Relaxed structures: InW on amorphous HfSiO4

The learned potential PET-MAD made the oxide and the electrode by melting and quenching. DFT then relaxed the atoms toward forces of 0.1 eV/Å.

A periodic stack of oxide and electrode (Hf19In29O76Si19W29), relaxed in r2SCAN:
172
Lattice="10.5 0 0 0 10.5 0 0 0 27.648" pbc="T T T"
Si 10.002 1.375 0.335
O 1.854 8.844 0.362
O 6.954 7.04 0.491
Hf 9.012 8.026 0.7
O 4.861 8.844 0.839
O 9.882 6.3 0.965
O 5.539 4.546 1.282
O 3.569 6.323 1.336
Si 6.174 8.114 1.446
Hf 5.523 0.483 1.481
O 7.212 9.396 1.49
O 3.344 0.535 1.74
O 10.111 1.22 1.927
O 2.942 3.749 1.89
O 8.348 4.36 1.959
Si 4.048 4.928 1.954
O 9.958 9.2 2
Hf 1.421 10.031 1.964
Si 9.334 5.589 2.315
O 7.319 1.374 2.398
Hf 6.763 3.37 2.599
O 5.073 2.12 2.681
O 8.46 6.928 2.815
Hf 3.139 2.1 3.001
O 5.99 7.591 2.964
Hf 8.688 0.096 3.12
O 2.132 8.624 3.107
O 10.431 5.255 3.419
O 4.4 5.054 3.536
O 1.528 0.759 3.676
Si 7.376 7.584 3.868
O 7.85 9.073 4.16
O 6.863 4.034 4.395
Si 2.33 8.198 4.66
O 9.121 0.968 4.782
O 3.627 7.226 4.87
O 3.39 1.694 4.961
Si 3.866 5.626 4.969
O 7.219 6.59 5.112
Si 2.189 0.639 5.222
O 1.035 7.375 5.169
O 2.48 4.869 5.322
Hf 0.602 5.458 5.261
O 2.588 9.588 5.481
O 9.844 3.602 5.644
Si 6.671 5.127 5.58
O 5.103 5.277 5.968
O 1.145 1.113 6.354
Hf 9.792 1.654 6.477
O 7.567 4.654 6.832
Si 9.16 4.325 7.002
O 10.053 5.67 6.992
O 9.323 3.062 7.986
In 6.01 8.265 8.366
In 8.195 10.24 8.367
In 4.074 2.111 8.662
In 10.062 7.99 8.74
In 2.537 6.846 8.945
In 4.68 5.009 9.133
In 3.587 9.833 9.211
In 7.07 2.39 9.394
In 10.371 0.353 10.412
In 7.144 5.874 10.411
In 10.287 5.894 10.666
In 1.84 3.245 10.828
In 6.278 10.256 10.818
In 4.804 7.658 11.053
W 1.783 8.542 11.056
In 4.883 3.201 11.448
In 8.521 3.266 11.696
In 8.662 8.458 11.675
W 2.726 0.58 11.836
W 2.593 5.927 11.924
W 8.2 0.604 12.888
W 0.336 1.939 12.969
W 8.352 5.909 13.047
W 0.422 9.805 13.05
W 0.399 4.488 13.108
W 5.042 0.745 13.232
W 0.481 7.243 13.165
W 3.263 8.6 13.212
W 5.044 5.766 13.274
W 3.014 3.248 13.577
W 6.405 8.574 13.663
W 6.295 3.253 13.885
W 2.346 0.706 14.393
W 2.336 5.949 14.477
W 8.875 3.32 14.558
W 8.937 8.658 14.633
W 7.215 0.709 15.077
W 9.996 0.739 15.147
W 7.028 5.895 15.145
W 1.716 8.687 15.264
W 1.375 3.395 15.404
W 4.444 9.922 15.449
W 4.385 7.22 15.536
W 4.417 2.046 15.617
W 4.437 4.626 15.591
In 9.948 5.928 15.584
W 6.561 8.485 16.14
In 6.833 3.357 16.806
In 1.959 0.727 17.173
In 9.553 2.665 17.312
In 2.175 5.918 17.35
In 8.55 10.208 17.477
In 0.073 8.372 17.561
In 5.721 0.543 17.715
In 5.853 6.088 17.733
In 3.464 8.644 17.968
In 3.614 3.353 18.082
In 1.088 2.727 19.368
O 5.878 6.05 19.965
O 6.798 8.758 20.547
Si 6.542 7.199 20.884
O 4.349 10.336 20.919
O 2.508 5.707 21.438
O 5.284 3.591 21.497
Hf 4.447 5.455 21.633
O 7.888 6.627 21.62
O 1.801 9.799 21.793
Si 3.168 0.121 21.943
O 7.98 3.045 21.983
O 10.45 6.314 22.024
O 5.295 7.333 21.971
O 9.496 8.779 22.061
Hf 5.859 9.626 22.059
O 6.563 1.029 22.248
Si 6.385 2.728 22.237
O 2.863 1.645 22.39
O 0.889 3.848 22.405
Si 1.247 5.416 22.396
Si 9.176 7.227 22.355
O 10.307 1.193 22.857
Hf 0.349 9.732 23.086
O 3.968 9.884 23.307
Hf 8.524 1.888 23.458
Hf 1.465 2.391 23.572
O 4.281 5.289 23.562
O 6.828 8.772 23.681
O 6.419 2.91 23.879
O 1.557 5.799 23.97
O 8.971 7.239 24.041
O 0.982 8.418 24.468
O 1.912 0.418 24.613
Si 7.537 7.823 24.75
O 9.514 2.972 24.774
Si 3.496 10.402 24.793
O 2.324 3.395 24.991
O 7.526 0.945 25.138
O 9.847 10.324 25.06
O 4.455 1.081 25.221
Hf 3.308 5.102 25.204
O 6.988 6.474 25.391
Hf 0.343 6.656 25.396
Hf 5.879 2.314 25.736
O 3.243 9.254 25.918
Si 8.465 10.368 25.897
O 7.827 8.862 26.045
O 4.882 4.009 26.14
O 9.701 5.201 26.064
Si 9.121 3.723 26.178
Hf 1.136 9.619 26.213
O 7.492 3.765 26.449
O 2.044 6.435 26.406
O 4.584 6.489 26.388
O 10.225 8.16 26.74
Hf 6.213 5.441 26.877
O 8.825 0.344 27.41
O 9.777 2.846 27.385
O 0.895 0.685 27.494
Hf 3.37 7.612 27.528
O 5.885 1.408 27.569

A periodic stack of oxide and electrode (Hf19In29O76Si19W29), relaxed in r2SCAN:
172
Lattice="10.5 0 0 0 10.5 0 0 0 27.391" pbc="T T T"
Hf 9.809 4.808 0.071
O 2.403 10.498 0.245
O 5.019 0.885 0.347
O 1.279 4.531 0.278
O 8.766 1.096 0.388
O 1.639 7.636 0.41
O 3.735 5.373 0.48
O 3.256 2.718 0.85
O 7.447 8.907 0.926
Si 2.675 4.278 1.004
Hf 5.644 9.527 0.98
Hf 1.073 9.461 1.203
Hf 8.503 7.389 1.542
O 9.772 3.213 1.583
Si 9.525 1.637 1.706
O 5.75 3.913 1.848
Hf 4.922 2.197 1.986
O 9.487 5.595 2.018
O 0.366 0.795 2.066
O 6.841 6.403 2.098
O 6.282 0.668 2.482
O 2.589 4.433 2.606
O 9.935 8.567 2.564
O 4.663 8.835 2.56
Si 6.324 5.08 2.858
O 8.655 1.565 3.096
O 2.34 9.95 3.118
Hf 9.474 4.235 3.534
Si 7.418 0.626 3.642
O 7.54 4.314 3.581
Si 3.646 9.117 3.733
O 4.191 2.096 3.815
O 7.913 9.6 3.88
O 0.927 2.927 4.042
Si 1.849 4.321 4.014
O 5.167 5.444 3.958
Hf 1.239 0.87 4.124
Si 9.421 9 4.082
O 0.714 5.466 4.159
O 3.028 7.835 4.509
O 10.312 10.202 4.67
O 4.354 10.026 4.911
O 6.893 1.316 4.989
O 9.377 7.674 4.979
O 2.969 4.389 5.156
Si 4.47 5.031 5.359
Hf 5.154 1.961 5.538
O 9.322 4.613 5.511
O 2.179 0.53 5.803
Hf 10.237 6.229 6.002
O 5.3 3.837 6.069
Si 3.008 7.407 6.102
O 4.234 6.346 6.287
Si 3.501 10.25 6.331
O 1.582 6.806 6.485
O 3.293 8.781 6.965
O 4.426 0.848 7.065
In 8.988 1.713 8.161
In 8.402 7.411 8.563
In 0.493 9.912 8.734
In 9.587 4.518 8.803
In 6.515 4.951 8.833
In 6.245 0.977 9.098
In 1.806 2.849 9.174
In 1.629 5.956 9.776
In 6.264 8.66 10.142
In 4.771 3.189 10.363
In 4.366 6.481 10.403
In 8.87 0.222 10.81
In 10.168 7.911 10.897
In 1.453 0.747 11.215
In 7.667 2.917 11.197
In 4.546 0.194 11.419
In 7.625 6.13 11.443
In 10.474 4.511 11.821
W 2.55 3.275 12.033
W 2.282 8.625 12.035
W 2.564 5.872 12.709
W 7.749 8.844 12.69
W 5.153 4.99 12.908
W 4.718 7.988 12.939
W 10.408 9.8 13.319
W 5.606 2.3 13.427
W 8.217 1.069 13.484
W 0.538 2.148 13.618
W 9.777 6.912 13.631
W 8.344 4.224 13.695
W 2.978 0.25 13.783
W 6.763 6.775 14.167
W 5.857 10.284 14.155
W 3.303 3.402 14.391
W 2.059 7.97 14.38
W 1.026 5.087 14.593
W 4.06 5.904 15.092
W 8.023 8.924 15.169
W 6.265 3.865 15.261
W 4.58 8.436 15.448
W 9.386 2.917 15.549
W 10.204 0.22 15.629
W 8.74 5.812 15.648
W 7.415 1.26 15.836
W 4.283 1.299 15.856
W 1.637 2.113 15.859
W 10.351 8.105 16.009
In 2.27 9.888 16.629
In 6.285 6.407 17.017
In 2.185 6.684 17.117
In 3.551 3.938 17.256
In 0.496 4.279 17.423
In 5.801 9.907 17.491
In 8.015 3.965 17.91
In 8.63 9.95 17.889
In 5.777 2.363 18.09
In 10.296 7.757 18.816
In 4.389 7.474 18.876
O 0.317 1.395 20.426
O 0.781 9.095 20.375
O 10.271 4.033 20.966
O 10.101 6.743 21
O 7.833 5.189 21.145
Si 0.308 10.457 21.148
O 4.906 3.275 21.277
Si 0.548 2.691 21.44
O 2.156 2.966 21.46
Si 9.4 5.327 21.492
O 9.382 9.873 21.79
Hf 6.106 4.69 22.016
Si 3.639 2.666 22.071
Hf 0.675 8.073 22.246
O 3.758 1.061 22.302
O 4.835 6.094 22.442
O 2.697 8.374 22.446
O 1.241 10.295 22.498
O 10.407 2.072 22.81
O 9.537 5.368 23.125
O 1.443 6.314 23.124
O 3.742 3.445 23.508
Hf 3.143 10.171 23.487
O 6.961 0.462 23.594
Hf 3.459 6.904 23.556
Hf 8.606 9.81 23.591
O 6.744 4.312 23.802
O 7.404 8.239 23.809
O 1.107 3.901 23.977
Si 0.418 5.317 23.967
O 10.212 8.443 24.055
O 4.673 8.568 24.07
Hf 0.645 2.084 24.648
Si 6.129 8.248 24.807
O 2.047 0.577 24.906
Si 6.245 0.587 25.027
O 9.401 0.612 25.049
O 4.628 0.759 24.974
Si 3.512 3.875 25.041
O 3.345 5.502 25.114
O 2.274 7.853 25.243
O 0.139 5.799 25.483
O 5.951 6.776 25.492
Hf 6.416 4.801 25.645
O 2.406 2.898 25.744
O 6.45 9.593 25.762
O 7.134 1.693 25.871
O 4.863 3.555 25.899
Hf 0.313 7.857 25.978
O 9.818 2.798 26.085
Si 8.726 1.562 26.224
Hf 3.371 1.276 26.593
O 7.919 4.506 26.78
Hf 3.272 7.008 26.861
O 10.376 9.425 27.078
O 9.369 6.89 27.226
O 4.538 8.371 27.231

A periodic stack of oxide and electrode (Hf19In29O76Si19W29), relaxed in r2SCAN:
172
Lattice="10.5 0 0 0 10.5 0 0 0 27.0874" pbc="T T T"
O 5.429 10.112 0.068
Hf 1.124 2.848 0.287
O 3.351 6.088 0.406
O 9.708 2.563 0.513
Hf 10.112 6.857 0.656
O 1.059 8.261 0.82
Si 1.973 9.59 0.802
O 7.949 10.272 0.906
O 5.41 7.793 1.375
Si 4.979 9.358 1.439
O 1.18 0.382 1.513
O 8.722 7.729 1.571
O 3.372 9.41 1.645
O 2.115 3.138 1.988
O 7.54 3.477 2
Hf 4.317 6.355 2.035
O 4.702 4.165 2.113
O 0.093 5.522 2.09
O 5.899 9.922 2.646
Si 6.24 4.088 2.744
Hf 8.072 9.273 2.676
Si 3.47 3.14 2.787
O 4.273 1.769 2.883
O 6.368 5.707 2.978
Si 0.511 0.407 3.061
O 9.91 9.748 3.184
O 10.267 1.814 3.374
O 3.126 6.938 3.439
Si 10.409 5.588 3.685
O 7.6 0.776 3.894
Hf 8.51 2.492 3.936
O 8.802 5.424 4.017
O 1.744 0.202 4.099
Hf 5.525 0.893 4.12
O 6.315 3.232 4.101
O 7.503 7.84 4.093
O 3.252 3.885 4.205
O 0.565 6.966 4.249
Si 7.39 6.271 4.252
O 0.64 4.369 4.517
Si 2.125 7.107 4.716
O 4.285 10.019 4.716
Si 2.755 10.052 5.188
Si 2.095 4.313 5.291
O 6.68 5.572 5.53
O 2.301 8.512 5.47
O 2.424 5.855 5.718
O 8.234 2.892 5.809
O 5.243 1.911 5.921
Hf 6.492 3.725 6.311
O 2.261 3.292 6.511
O 2.756 0.436 6.554
Hf 3.727 2.146 7.229
In 10.144 8.98 7.536
O 4.953 3.731 7.677
In 7.466 7.913 7.843
In 2.214 9.707 8.519
In 7.64 5.13 9.017
In 5.6 0.243 9.246
In 4.225 7.845 9.244
In 7.799 2.145 9.466
In 10.241 6.986 9.817
In 4.724 3.957 9.903
In 8.904 10.038 9.952
In 2.893 1.589 10.288
In 2.35 5.495 10.488
W 6.691 8.26 10.702
In 9.87 3.632 10.802
In 0.957 10.15 11.24
W 5.027 6.33 11.551
W 8.141 6.088 11.706
W 6.917 3.775 11.758
W 4.641 9.533 11.781
W 7.088 0.242 12.082
W 2.21 7.837 12.422
W 4.722 2.266 12.454
W 0.337 5.849 12.488
W 9.467 8.307 12.511
W 1.513 3.24 12.621
W 9.851 1.406 13.029
W 2.912 0.442 13.199
W 6.7 8.066 13.175
W 3.091 5.391 13.333
W 8.992 4.128 13.596
W 5.943 5.192 13.619
W 6.833 2.07 13.922
W 4.194 7.878 14.091
W 0.389 9.77 14.187
W 5.26 10.384 14.304
W 8.842 6.698 14.444
W 8.225 10.028 14.38
W 3.833 3.155 14.594
W 1.214 7.224 14.659
W 0.992 4.219 14.839
W 1.455 1.693 15.049
W 9.267 2.01 15.36
W 6.717 7.973 15.634
In 2.65 9.462 15.996
In 6.798 3.945 16.096
In 4.358 5.886 16.102
In 9.44 4.901 16.729
In 9.501 8.31 16.653
In 7.043 0.471 16.759
In 4.219 1.35 16.756
In 0.126 0.193 17.299
In 1.658 6.229 17.304
In 4.957 9.037 17.637
In 0.963 2.997 17.653
In 3.681 3.853 18.039
In 7.284 6.513 18.046
In 8.608 2.439 18.417
In 6.336 3.967 19.275
O 1.681 6.527 19.413
O 0.189 8.622 20.33
Si 0.765 7.13 20.543
O 6.008 10.337 20.75
O 3.31 0.777 20.842
O 8.691 10.23 20.933
O 10.121 6.021 20.997
O 0.689 0.531 21.282
O 1.814 3.029 21.329
O 7.391 7.952 21.272
O 6.383 5.149 21.411
Si 7.302 9.558 21.404
Si 10.188 9.757 21.39
Si 4.502 10.315 21.435
Hf 8.093 6.085 21.546
O 4.086 8.764 21.515
Si 2 1.435 21.572
O 1.614 7.119 22.011
O 3.4 5.413 22.214
Hf 1.487 4.817 22.252
O 8.665 4.439 22.731
O 10.103 9.019 22.839
O 4.689 0.418 22.935
Hf 5.144 4.738 22.921
O 8.15 1.693 23.012
Hf 3.568 7.568 23.002
O 7.062 9.758 23.045
O 5.887 2.989 23.21
O 2.207 1.334 23.261
O 0.014 2.765 23.314
Si 8.903 3.005 23.429
O 5.348 6.66 23.539
O 0.261 5.75 23.645
O 7.997 6.733 23.659
O 2.234 9.121 23.661
Hf 6.375 1.215 23.833
O 2.127 3.896 24.012
Hf 0.707 7.792 23.973
Si 1.372 2.459 24.147
Hf 6.588 8.171 24.181
O 4.675 8.872 24.474
O 2.485 6.769 24.608
Hf 3.38 10.407 24.715
Hf 9.155 5.568 24.798
O 8.641 3.494 24.999
O 4.58 4.46 24.991
O 4.589 1.622 25.167
O 7.217 0.827 25.623
O 1.241 1.851 25.595
O 10.105 7.251 25.604
Si 4.69 3.072 25.932
Hf 2.75 5.208 25.857
O 7.248 8.702 25.902
O 2.438 9.996 26.388
O 0.939 4.665 26.528
O 6.089 3.204 26.716
O 3.277 3.291 26.707
Si 7.03 10.13 26.7
O 8.643 5.352 26.802
Hf 8.085 3.441 27.034

A periodic stack of oxide and electrode (Hf19In29O76Si19W29), relaxed in r2SCAN:
172
Lattice="10.5 0 0 0 10.5 0 0 0 27.0885" pbc="T T T"
Hf 3.788 2.465 0.23
O 8.238 2.333 0.287
O 8.879 7.034 0.256
Si 9.84 2.461 0.449
O 2.939 0.387 0.48
O 10.461 0.963 0.603
O 5.619 2.724 0.843
O 0.991 5.531 0.898
O 6.481 8.046 0.929
O 7.419 4.742 1.004
Si 7.127 3.185 1.108
Hf 0.03 7.28 1.147
O 9.199 9.297 1.292
O 2.626 2.785 1.778
O 1.132 9.401 1.779
Si 10.276 10.379 1.778
O 10.216 3.195 1.869
Hf 7.551 6.493 1.927
Si 2.657 10.121 1.906
O 3.205 5.927 1.982
O 3.794 9.034 2.139
Hf 1.674 4.319 2.352
O 7.508 2.621 2.665
O 9.42 6.534 2.734
O 6.107 0.229 2.861
O 2.496 0.57 3.204
O 9.963 0.565 3.209
O 6.688 5.508 3.473
O 7.12 8.098 3.465
Si 6.544 1.583 3.561
Si 3.049 6.336 3.599
O 1.449 6.86 3.647
Hf 5.176 9.007 3.562
Hf 9.453 2.844 3.801
O 0.446 4.257 3.967
O 2.874 4.779 4.118
O 4.217 7.273 4.128
O 5.388 2.429 4.237
O 7.791 1.289 4.671
Hf 10.285 6.19 4.698
Si 2.885 0.469 4.809
O 8.674 4.448 4.785
Si 7.897 8.213 4.887
O 9.5 8.543 4.863
O 4.232 10.089 4.909
Si 7.219 5.221 4.951
Hf 10.266 0.066 5.246
O 0.091 2.08 5.232
O 3.034 1.953 5.454
O 7.932 6.679 5.513
O 1.634 10.187 5.522
O 6.979 9.395 5.585
Hf 1.773 3.769 5.84
O 6.255 4.443 5.953
Si 7.401 0.441 6.114
Hf 4.976 2.892 6.136
O 0.817 5.536 6.153
O 8.889 0.228 6.694
O 6.224 1.31 6.728
O 3.47 4.093 6.713
In 3.909 8.838 7.87
In 0.592 3.185 8.577
In 3.529 6.045 8.613
In 4.379 0.853 9.369
In 6.792 9.194 9.53
In 5.136 3.763 9.553
In 9.81 0.826 9.775
In 6.543 6.284 9.92
In 1.532 9.379 9.909
In 7.295 2.128 10.506
In 9.262 4.573 10.564
In 1.375 5.904 10.7
In 4.196 8.183 10.799
In 9.728 7.947 10.978
In 1.26 2.556 11.317
W 5.544 0.027 11.942
In 4.039 2.677 11.955
W 8.184 10.323 12.02
W 2.872 10.3 12.28
W 6.969 4.657 12.388
In 4.222 5.799 12.4
W 7.065 7.981 12.368
W 0.234 0.053 12.546
W 9.356 2.589 12.967
W 1.773 7.944 12.98
W 6.704 1.961 13.332
W 9.198 5.668 13.278
W 1.659 4.689 13.524
W 4.458 8.554 13.669
W 9.434 8.347 13.795
W 1.725 1.904 14.145
W 4.326 0.836 14.267
W 6.44 6.408 14.286
W 6.786 9.713 14.441
W 4.587 3.851 14.526
W 9.236 0.647 14.625
W 7.658 3.848 14.91
W 1.447 9.652 14.925
W 10.345 3.566 15.122
W 0.814 6.573 15.082
W 3.539 6.684 15.148
W 6.123 1.819 15.852
W 2.64 4.333 16
In 8.71 6.159 16.197
W 9.855 8.857 16.185
W 2.987 1.778 16.326
W 5.801 5.028 16.358
In 4.171 9.532 16.399
In 0.344 1.089 16.844
In 6.468 7.88 16.875
In 7.782 10.491 17.272
In 8.432 2.846 17.441
In 1.81 8.001 17.495
In 0.57 5.233 17.802
In 4.505 3.26 18.13
In 4.085 6.411 18.179
In 2.515 0.158 18.793
In 0.584 2.821 19.386
O 9.964 8.8 20.041
O 7.6 10.109 20.505
O 5.929 1.661 20.621
O 3.969 3.392 20.802
Si 9.089 9.816 20.992
Si 0.085 7.976 21.346
Si 6.385 0.3 21.351
O 0.026 6.407 21.37
O 5.1 9.785 21.418
Si 5.322 2.877 21.53
O 9.941 0.527 21.592
O 0.914 3.851 21.567
O 6.546 3.913 21.834
O 1.27 8.794 22.024
O 9.197 8.637 22.262
Hf 2.608 3.218 22.376
O 2.212 1.244 22.639
O 4.06 7.603 22.722
O 6.917 0.633 22.845
Si 5.052 8.873 22.762
Hf 0.067 5.105 22.924
O 3.042 5.144 22.87
O 6.543 8.312 22.927
Hf 0.809 0.056 23
O 4.742 2.404 22.996
O 8.489 5.936 23.389
Hf 7.06 4.457 23.624
Si 3.986 6.206 23.559
O 9.286 3.643 23.812
Hf 8.138 7.815 23.861
O 5.443 5.639 23.969
O 4.642 9.873 24.011
O 1.255 3.668 24.087
O 0.523 6.758 24.124
O 0.011 1.239 24.439
Hf 5.983 1.272 24.493
Si 10.461 2.827 24.64
O 1.816 9.215 24.653
O 6.763 3.008 24.884
O 3.051 6.735 24.912
Si 1.584 7.596 24.952
O 9.14 8.932 25.173
O 4.156 1.41 25.579
O 6.801 7.753 25.578
Hf 3.438 10.041 25.624
O 6.847 0.102 25.938
O 10.445 3.167 26.247
O 3.127 4.126 26.535
O 4.372 8.602 26.484
O 1.452 7.542 26.591
Si 5.614 7.583 26.695
Hf 7.96 9.178 26.681
O 4.981 6.151 26.942
Hf 2.991 5.973 27.017

A periodic stack of oxide and electrode (Hf19In29O76Si19W29), relaxed in r2SCAN:
172
Lattice="10.5 0 0 0 10.5 0 0 0 28.0435" pbc="T T T"
Hf 8.27 6.22 0.209
O 10.094 3.097 0.343
O 1.581 9.887 0.344
O 6.893 4.874 0.6
O 4.339 8.326 0.555
Si 5.666 3.869 0.861
O 4.202 4.688 1.03
O 9.417 0.199 1.399
Hf 0.838 6.673 1.517
O 2.958 6.618 1.742
O 7.546 7.449 1.753
Hf 9.944 2.096 1.981
O 9.611 5.797 1.993
Hf 7.805 9.437 1.972
O 0.617 8.616 2.131
Si 4.565 8.967 2.097
O 5.922 9.881 2.078
Si 1.638 9.974 2.141
O 5.793 3.069 2.236
O 1.21 1.1 2.281
O 1.653 4.585 2.339
Si 3.2 5.109 2.322
O 3.247 9.855 2.301
O 8.127 2.101 2.719
O 4.752 7.892 3.264
Si 6.976 3.032 3.369
O 7.48 4.557 3.619
O 1.235 6.742 3.633
O 8.764 8.695 3.633
O 3.928 4.863 3.718
Hf 7.931 6.491 3.659
O 0.062 2.889 3.826
O 1.312 9.931 3.943
Hf 0.452 4.923 4.095
Hf 0.118 8.275 4.343
Hf 1.377 1.398 4.468
O 3.197 1.913 4.509
O 6.412 2.298 4.685
O 9.573 6.272 4.77
O 6.754 7.13 5.047
Hf 4.992 7.887 5.248
Si 3.473 4.935 5.323
O 4.478 9.947 5.319
O 1.865 4.595 5.384
Hf 4.753 1.982 5.662
O 3.773 6.444 5.782
O 4.314 3.838 6.147
O 0.366 8.758 6.226
O 0.852 0.873 6.283
Si 4.192 9.956 6.946
Si 1.013 9.967 7.119
O 5.048 8.605 7.298
O 2.628 9.7 7.289
O 4.674 0.939 7.377
In 8.314 3.664 8.792
In 1.658 5.101 8.931
In 5.453 7.791 9.346
In 0.072 9.986 9.511
In 9.549 6.204 9.904
In 2.299 7.887 9.968
In 7.36 1.185 10.093
In 2.737 2.784 10.502
In 10.353 2.556 10.643
In 7.869 8.559 10.607
In 4.25 9.972 10.92
In 6.494 4.474 10.96
In 4.358 6.293 11.588
W 9.471 0.136 11.937
W 0.063 8.266 11.923
W 5.081 2.08 12.034
In 1.42 5.438 12.116
W 1.665 0.467 12.183
W 8.038 2.588 12.642
W 6.68 10.312 12.641
In 8.69 5.582 12.801
W 2.575 8.382 12.931
W 3.084 3.242 13.357
W 8.493 8.484 13.54
W 0.107 2.203 13.603
W 5.439 8.14 13.562
W 4.037 0.278 13.668
W 5.782 4.988 13.77
W 3.302 6.034 14.307
W 0.473 9.936 14.256
W 5.998 2.316 14.381
W 8.399 0.7 14.515
In 0.687 7.261 14.861
W 8.608 3.632 15.017
W 2.178 1.487 15.097
W 7.308 6.625 15.052
W 3.242 8.957 15.331
In 0.99 4.275 15.397
W 6.158 9.755 15.359
W 3.904 3.852 15.683
W 9.101 8.989 15.96
W 4.94 6.88 16.079
W 10.064 1.685 16.247
W 4.61 1.297 16.367
W 6.562 4.138 16.507
W 7.191 1.569 16.73
In 9.396 6.062 16.901
In 1.23 9.927 17.117
In 2.679 5.85 17.532
In 7.056 8.037 17.701
In 2.134 2.465 17.774
In 4.128 9.201 17.947
In 8.556 3.589 18.363
In 8.872 10.445 18.435
In 5.452 5.693 18.648
In 4.96 2.897 18.744
In 0.597 4.572 19.041
In 5.974 0.301 19.342
O 9.799 9.883 20.657
O 5.166 6.1 20.927
O 7.939 7.764 20.931
O 1.663 1.381 21.494
Si 9.188 8.61 21.499
O 3.291 3.546 21.674
O 7.879 4.759 21.805
O 10.385 7.611 21.909
Hf 10.378 0.829 22.023
O 9.476 2.555 21.984
Hf 6.888 6.418 21.98
Hf 3.759 5.368 22.145
O 2.16 6.421 22.21
Si 2.872 2.103 22.292
O 4.18 1.171 22.436
O 10.46 4.992 22.398
Si 9.155 4.048 22.519
Si 0.627 6.439 22.742
O 8.731 9.48 22.843
O 6.154 9.417 23.387
O 5.265 6.004 23.475
O 7.65 7.241 23.629
O 7.058 1.914 23.716
O 0.374 0.312 23.817
Hf 5.511 0.727 23.767
O 2.345 2.366 23.826
Si 7.593 8.829 23.847
O 8.741 3.925 24.107
O 3.503 4.602 24.31
O 0.609 6.665 24.331
Si 7.455 3.104 24.741
O 6.147 4.055 24.915
Si 5.002 5.177 24.871
Si 2.472 3.455 24.995
Si 0.836 10.447 25.303
O 1.015 3.943 25.409
O 7.851 9.287 25.372
O 4.985 1.358 25.521
O 2.431 10.393 25.516
O 0.239 8.987 25.862
O 8.098 2.684 26.148
O 4.723 5.834 26.287
Hf 0.65 6.955 26.268
O 0.041 0.883 26.422
O 3.222 3.045 26.356
Hf 9.898 3.452 26.504
O 2.612 7.804 26.547
O 5.448 9.29 26.463
Si 6.982 8.837 26.698
O 9.548 5.414 26.786
Si 4.41 2.056 26.862
O 7.194 7.259 26.971
Hf 3.516 9.686 27.055
O 5.52 2.946 27.608
O 1.644 5.89 27.749
Hf 10.146 9.807 27.747
Hf 3.598 6.563 27.773
O 3.868 0.938 27.861
O 7.9 9.534 27.895
O 10.092 7.664 27.972
